Relaxed structures: Ti2CS2

Shear strain was applied to Ti2CS2 between [110] and [001]. The strain is the decrease of the right angle between them, in hundredths of a radian. Indices refer to the conventional cell of the ordered crystal (I4/mmm). Only the atoms relaxed in the strained cells.

Ti2CS2 (I4/mmm), unstable to distortion according to a learned potential, relaxed in r2SCAN+rVV10:
{"group": "I4/mmm", "cell": {"a": 4.05, "c": 10.795}, "sites": [["C", "2b", 0, 0, 0.5], ["S", "4e", 0, 0, 0.1419], ["Ti", "4c", 0, 0.5, 0]]}

Ti2CS2 (I4/mmm), +1.12% shear strain between [110] and [001], relaxed in r2SCAN+rVV10:
{"group": "C2/m", "cell": {"a": 5.728, "b": 5.728, "c": 6.082, "beta": 117.45}, "sites": [["C", "2b", 0, 0.5, 0], ["S", "4i", 0.1395, 0, 0.2839], ["Ti", "4e", 0.25, 0.25, 0]]}

Ti2CS2 (I4/mmm), +1.12% shear strain between [110] and [001], relaxed in rVV10:
{"group": "C2/m", "cell": {"a": 5.782, "b": 5.782, "c": 6.067, "beta": 117.82}, "sites": [["C", "2b", 0, 0.5, 0], ["S", "4i", 0.1421, 0, 0.289], ["Ti", "4e", 0.25, 0.25, 0]]}

Ti2CS2 (I4/mmm), +2.25% shear strain between [110] and [001], relaxed in r2SCAN+rVV10:
{"group": "C2/m", "cell": {"a": 5.729, "b": 5.728, "c": 6.053, "beta": 116.94}, "sites": [["C", "2b", 0, 0.5, 0], ["S", "4i", 0.137, 0, 0.2839], ["Ti", "4e", 0.25, 0.25, 0]]}

Ti2CS2 (I4/mmm), +2.25% shear strain between [110] and [001], relaxed in rVV10:
{"group": "C2/m", "cell": {"a": 5.782, "b": 5.782, "c": 6.038, "beta": 117.31}, "sites": [["C", "2b", 0, 0.5, 0], ["S", "4i", 0.1396, 0, 0.289], ["Ti", "4e", 0.25, 0.25, 0]]}

Ti2CS2 (I4/mmm), +3.38% shear strain between [110] and [001], relaxed in r2SCAN+rVV10:
{"group": "C2/m", "cell": {"a": 5.729, "b": 5.728, "c": 6.025, "beta": 116.43}, "sites": [["C", "2b", 0, 0.5, 0], ["S", "4i", 0.1345, 0, 0.2839], ["Ti", "4e", 0.25, 0.25, 0]]}

Ti2CS2 (I4/mmm), +3.38% shear strain between [110] and [001], relaxed in rVV10:
{"group": "C2/m", "cell": {"a": 5.783, "b": 5.782, "c": 6.01, "beta": 116.8}, "sites": [["C", "2b", 0, 0.5, 0], ["S", "4i", 0.1371, 0, 0.289], ["Ti", "4e", 0.25, 0.25, 0]]}
